Relaxed crystal structures

ThMn2AlGe (I4mm), relaxed in r2SCAN:
{"group": "I4mm", "cell": {"a": 4.196, "c": 10.966}, "sites": [["Th", "2a", 0, 0, 0], ["Mn", "4b", 0, 0.5, 0.2512], ["Ge", "2a", 0, 0, 0.3854], ["Al", "2a", 0, 0, 0.6168]]}

Mn2Pd2AlGe (P4/mmm), relaxed in r2SCAN:
{"group": "P4/mmm", "cell": {"a": 3.174, "c": 8.743}, "sites": [["Ge", "1a", 0, 0, 0], ["Mn", "2h", 0.5, 0.5, 0.1603], ["Pd", "2g", 0, 0, 0.339], ["Al", "1d", 0.5, 0.5, 0.5]]}

Mn2AlGe (I4/mmm), relaxed in r2SCAN:
{"group": "I4/mmm", "cell": {"a": 3.853, "c": 7.45}, "sites": [["Mn", "4d", 0, 0.5, 0.25], ["Al", "2a", 0, 0, 0], ["Ge", "2b", 0, 0, 0.5]]}

Mn2AlGe (P4/mmm), relaxed in r2SCAN:
{"group": "P4/mmm", "cell": {"a": 3.862, "c": 3.702}, "sites": [["Al", "1a", 0, 0, 0], ["Ge", "1c", 0.5, 0.5, 0], ["Mn", "2e", 0, 0.5, 0.5]]}

Mn3CuAl2Ge2 (P-4m2), relaxed in r2SCAN:
{"group": "P-4m2", "cell": {"a": 3.818, "c": 7.514}, "sites": [["Cu", "1a", 0, 0, 0], ["Mn", "1b", 0.5, 0.5, 0], ["Mn", "1c", 0.5, 0.5, 0.5], ["Mn", "1d", 0, 0, 0.5], ["Al", "2g", 0, 0.5, 0.2477], ["Ge", "2g", 0, 0.5, 0.7508]]}

MgMn3Al2Ge2 (P-4m2), relaxed in r2SCAN:
{"group": "P-4m2", "cell": {"a": 3.931, "c": 7.884}, "sites": [["Mg", "1a", 0, 0, 0], ["Mn", "1b", 0.5, 0.5, 0], ["Mn", "1c", 0.5, 0.5, 0.5], ["Mn", "1d", 0, 0, 0.5], ["Al", "2g", 0, 0.5, 0.2618], ["Ge", "2g", 0, 0.5, 0.7352]]}
